Relaxed surfaces of NbAlFe2C2 (P63/mmc)

Miller indices refer to the conventional cell with roughly a = 3.0 Å, c = 16.6 Å. A slab's termination, or an adsorbate's site, needn't be the most stable one. Unless it was free, the lattice is the bulk crystal's, which may come from another functional.

A (10-10) slab (8 Al, 16 C, 16 Fe and 8 Nb atoms), relaxed in PBEsol:
48
Lattice="2.9894 0 0 0 16.5883 0 0 0 27.7245" pbc="T T F"
Al 0 4.147 7.901
Fe 1.495 2.299 8.755
Fe 1.495 5.996 8.755
C 0 1.297 9.132
C 0 6.998 9.132
Nb 1.495 8.353 10.056
Nb 1.495 16.529 10.056
Al 1.495 4.147 10.362
C 0 9.777 10.836
C 0 15.106 10.836
Fe 0 2.144 10.938
Fe 0 6.15 10.938
C 1.495 1.334 11.695
C 1.495 6.961 11.695
Fe 1.495 10.447 11.759
Fe 1.495 14.435 11.759
Al 0 12.441 12.262
Nb 0 8.319 12.592
Nb 0 16.564 12.592
Al 0 4.147 12.786
Fe 1.495 2.152 13.4
Fe 1.495 6.143 13.4
C 1.495 9.734 13.446
C 1.495 15.149 13.446
C 0 1.44 14.278
C 0 6.854 14.278
Fe 0 10.446 14.325
Fe 0 14.437 14.325
Al 1.495 12.441 14.938
Nb 1.495 0.024 15.133
Nb 1.495 8.27 15.133
Al 1.495 4.147 15.462
Fe 0 2.153 15.966
Fe 0 6.141 15.966
C 0 9.628 16.029
C 0 15.255 16.029
Fe 1.495 10.438 16.786
Fe 1.495 14.444 16.786
C 1.495 1.483 16.888
C 1.495 6.811 16.888
Al 0 12.441 17.362
Nb 0 0.059 17.668
Nb 0 8.235 17.668
C 1.495 9.591 18.592
C 1.495 15.292 18.592
Fe 0 10.593 18.97
Fe 0 14.29 18.97
Al 1.495 12.441 19.823

A (0001) slab (2 Al, 4 C, 4 Fe and 2 Nb atoms), relaxed in PBEsol with the first 5 atoms held:
12
Lattice="2.9894 0 0 -1.4947 2.5889 0 0 0 29.3815" pbc="T T F"
Nb 0 0 11.537
C 0 1.726 12.981
Fe 1.495 0.863 13.697
Al 0 0 15.684
Fe 1.495 0.863 17.671
Al 0 0 7.337
Fe 0 1.726 9.399
C 1.495 0.863 10.069
C 0 1.726 18.384
Nb 0 0 19.822
C 1.495 0.863 21.341
Fe 0 1.726 21.924

A (10-11) slab (8 Al, 16 C, 16 Fe and 8 Nb atoms), relaxed in PBEsol with the first 21 atoms held:
48
Lattice="2.9894 0 0 1.4947 16.7891 0 0 0 27.6896" pbc="T T F"
C 2.989 9.09 11.663
Nb 1.495 15.991 11.866
C 1.495 6.103 12.07
Al 2.989 3.299 12.506
C 2.989 14.431 12.496
Fe 1.495 9.664 12.626
Fe 1.495 1.203 13.052
Nb 2.989 7.397 13.145
Fe 1.495 13.59 13.239
Fe 1.495 5.129 13.665
C 2.989 0.362 13.794
Al 2.989 11.494 13.785
C 1.495 8.69 14.221
Nb 2.989 15.591 14.424
C 2.989 5.703 14.628
Al 1.495 2.9 15.064
C 1.495 14.031 15.054
Fe 2.989 9.265 15.184
Fe 2.989 0.804 15.61
Nb 1.495 6.997 15.703
Fe 2.989 13.191 15.796
Al 2.989 3.994 7.81
Fe 1.495 2.009 8.371
C 2.989 0.966 8.623
Fe 1.495 5.717 8.951
Nb 2.989 16.293 9.367
C 2.989 6.627 9.514
C 1.495 14.775 9.938
Al 1.495 3.628 10.181
Fe 2.989 1.562 10.536
Nb 1.495 7.791 10.665
Fe 2.989 13.907 10.737
C 1.495 0.671 11.199
Fe 2.989 5.489 11.163
Al 1.495 11.834 11.318
Fe 2.989 4.742 16.181
Al 1.495 11.107 16.256
C 2.989 16.756 16.376
C 2.989 8.219 16.781
Nb 1.495 15.218 16.919
C 1.495 5.291 17.196
Fe 1.495 8.869 17.671
C 2.989 13.786 17.688
Fe 1.495 12.757 17.993
Nb 2.989 6.571 18.197
Al 2.989 10.831 18.731
C 1.495 7.763 19.348
Fe 2.989 8.667 19.81

A (20-21) slab (16 Al, 32 C, 32 Fe and 16 Nb atoms), relaxed in PBEsol with the first 50 atoms held:
96
Lattice="2.9894 0 0 1.4947 33.2774 0 0 0 28.6061" pbc="T T F"
Nb 1.495 24.606 11.584
C 2.989 14.83 11.687
C 1.495 6.493 11.902
Al 1.495 28.74 11.907
Fe 2.989 18.423 11.967
Fe 1.495 10.087 12.182
Nb 1.495 32.875 12.229
Fe 2.989 22.385 12.276
Fe 1.495 14.049 12.492
Al 2.989 3.732 12.552
C 2.989 25.978 12.557
C 1.495 17.642 12.772
Nb 2.989 7.866 12.875
C 2.989 31.368 12.977
Al 2.989 12.001 13.197
C 1.495 23.031 13.193
Fe 1.495 1.684 13.258
Nb 2.989 16.135 13.52
Fe 1.495 26.625 13.473
Fe 1.495 5.645 13.567
C 1.495 9.239 13.847
Al 2.989 20.27 13.843
Fe 1.495 30.587 13.782
C 2.989 0.903 14.063
Nb 2.989 24.404 14.165
C 1.495 14.628 14.268
C 2.989 6.292 14.483
Fe 1.495 18.222 14.548
Al 2.989 28.539 14.488
Fe 2.989 9.886 14.764
Nb 2.989 32.673 14.811
Fe 1.495 22.183 14.858
Al 1.495 3.53 15.133
Fe 2.989 13.847 15.073
C 1.495 25.777 15.138
C 2.989 17.441 15.353
Nb 1.495 7.665 15.456
C 1.495 31.166 15.559
Fe 2.989 1.482 15.839
Al 1.495 11.799 15.778
C 2.989 22.83 15.774
Fe 2.989 5.444 16.148
Nb 1.495 15.934 16.101
Fe 2.989 26.424 16.054
C 2.989 9.038 16.428
Al 1.495 20.068 16.424
Fe 2.989 30.385 16.363
C 1.495 0.701 16.644
Nb 1.495 24.203 16.746
C 2.989 14.427 16.849
Al 2.989 4.068 7.809
Fe 1.495 2.137 8.529
Fe 1.495 5.867 8.814
C 2.989 1.119 8.859
Al 2.989 20.62 9.052
C 2.989 6.817 9.309
Nb 2.989 32.994 9.71
Fe 1.495 18.699 9.772
Fe 1.495 22.42 10.046
C 2.989 17.689 10.128
Al 1.495 3.887 10.209
Nb 1.495 8.065 10.365
C 1.495 31.527 10.389
C 2.989 23.373 10.539
Fe 2.989 1.855 10.724
Fe 2.989 5.817 11.042
Nb 1.495 16.313 11.008
C 2.989 9.44 11.238
Fe 2.989 30.733 11.254
C 1.495 1.014 11.452
Al 1.495 20.451 11.461
Al 1.495 28.344 16.982
C 1.495 6.086 17.092
Fe 2.989 18.019 17.087
Fe 1.495 9.703 17.295
Nb 1.495 32.491 17.323
Fe 2.989 21.993 17.4
Fe 1.495 13.641 17.605
C 2.989 25.503 17.727
C 1.495 17.25 17.943
Nb 2.989 7.458 17.966
Al 2.989 11.621 18.133
C 2.989 31.127 18.203
C 1.495 22.62 18.368
Nb 2.989 15.765 18.606
Fe 1.495 26.222 18.563
Fe 1.495 30.124 18.587
C 1.495 8.699 19.026
Nb 2.989 23.974 19.267
Fe 2.989 9.644 19.525
C 1.495 14.377 19.466
Al 2.989 28.26 19.47
Fe 2.989 13.365 19.813
C 1.495 25.25 20.322
Al 1.495 11.438 20.534
Fe 2.989 26.187 20.714

A (10-12) slab (10 Al, 20 C, 20 Fe and 10 Nb atoms), relaxed in PBEsol:
60
Lattice="2.9894 0 0 0 17.3776 0 0 0 29.2477" pbc="T T F"
Fe 1.495 5.18 7.841
C 0 6.013 8.415
Al 1.495 2.916 8.655
Fe 0 0.908 9.104
C 1.495 17.21 9.202
Nb 1.495 7.056 9.698
Nb 0 15.662 9.717
Fe 0 4.732 9.964
C 1.495 14.073 10.071
Fe 0 13.104 10.728
C 0 8.234 10.81
C 1.495 5.293 10.925
Al 1.495 11.004 10.994
Al 0 2.321 11.058
Fe 1.495 0.159 11.177
C 0 16.532 11.667
Fe 1.495 8.683 11.836
Nb 0 6.387 12.179
Nb 1.495 14.957 12.159
Fe 1.495 4.058 12.342
C 0 13.349 12.573
Fe 1.495 12.439 13.229
Al 1.495 1.59 13.415
C 0 4.482 13.384
C 1.495 7.531 13.385
Al 0 10.3 13.366
Fe 0 16.832 13.517
C 1.495 15.916 14.173
Fe 0 7.939 14.437
Nb 1.495 5.603 14.624
Nb 0 14.292 14.624
Fe 0 3.268 14.811
C 1.495 12.668 15.075
Fe 0 11.752 15.731
Al 1.495 9.616 15.833
Al 0 0.907 15.881
C 1.495 3.676 15.863
C 0 6.724 15.864
Fe 1.495 16.145 16.018
C 0 15.235 16.674
Fe 1.495 7.148 16.906
Nb 0 4.819 17.068
Nb 1.495 13.627 17.088
Fe 1.495 2.523 17.412
C 0 12.053 17.581
Fe 1.495 11.047 18.071
Al 0 8.885 18.19
Al 1.495 0.202 18.254
C 1.495 5.914 18.323
C 0 2.973 18.437
Fe 0 15.48 18.519
C 1.495 14.511 19.177
Fe 0 6.474 19.284
Nb 1.495 4.15 19.549
Nb 0 12.923 19.531
C 1.495 11.374 20.045
Fe 0 10.298 20.144
Al 1.495 8.291 20.593
C 0 5.193 20.833
Fe 1.495 6.026 21.407

A (0001) slab (8 Al, 16 C, 16 Fe and 8 Nb atoms), relaxed in PBEsol:
48
Lattice="2.9894 0 0 0 10.3556 0 0 0 31.3683" pbc="T T F"
Al 1.495 7.916 7.425
Al 0 10.226 7.485
Fe 0 7.042 9.328
Fe 0 1.561 9.374
Fe 1.495 4.321 9.402
Fe 1.495 9.481 9.478
C 0 3.395 9.911
C 1.495 6.059 9.975
C 1.495 0.845 10.183
C 0 8.653 10.201
Nb 1.495 2.6 11.49
Nb 0 5.192 11.461
Nb 0 0.004 11.631
Nb 1.495 7.753 11.572
C 1.495 4.331 12.902
C 0 1.763 12.978
C 0 6.864 12.977
C 1.495 9.489 13.067
Fe 0 3.495 13.647
Fe 1.495 0.904 13.726
Fe 1.495 6.011 13.686
Fe 0 8.584 13.726
Al 0 0.006 15.704
Al 1.495 2.597 15.667
Al 0 5.183 15.664
Al 1.495 7.774 15.701
Fe 0 3.406 17.642
Fe 1.495 6.082 17.642
Fe 1.495 0.833 17.682
Fe 0 8.672 17.721
C 1.495 4.312 18.301
C 0 1.687 18.391
C 0 6.941 18.391
C 1.495 9.508 18.466
Nb 0 5.182 19.737
Nb 1.495 2.575 19.797
Nb 0 0.014 19.908
Nb 1.495 7.778 19.879
C 0 3.475 21.167
C 1.495 6.023 21.185
C 1.495 0.881 21.393
C 0 8.573 21.457
Fe 1.495 4.303 21.89
Fe 0 1.864 22.041
Fe 0 6.738 21.995
Fe 1.495 9.499 21.966
Al 1.495 2.738 23.943
Al 0 5.048 23.884
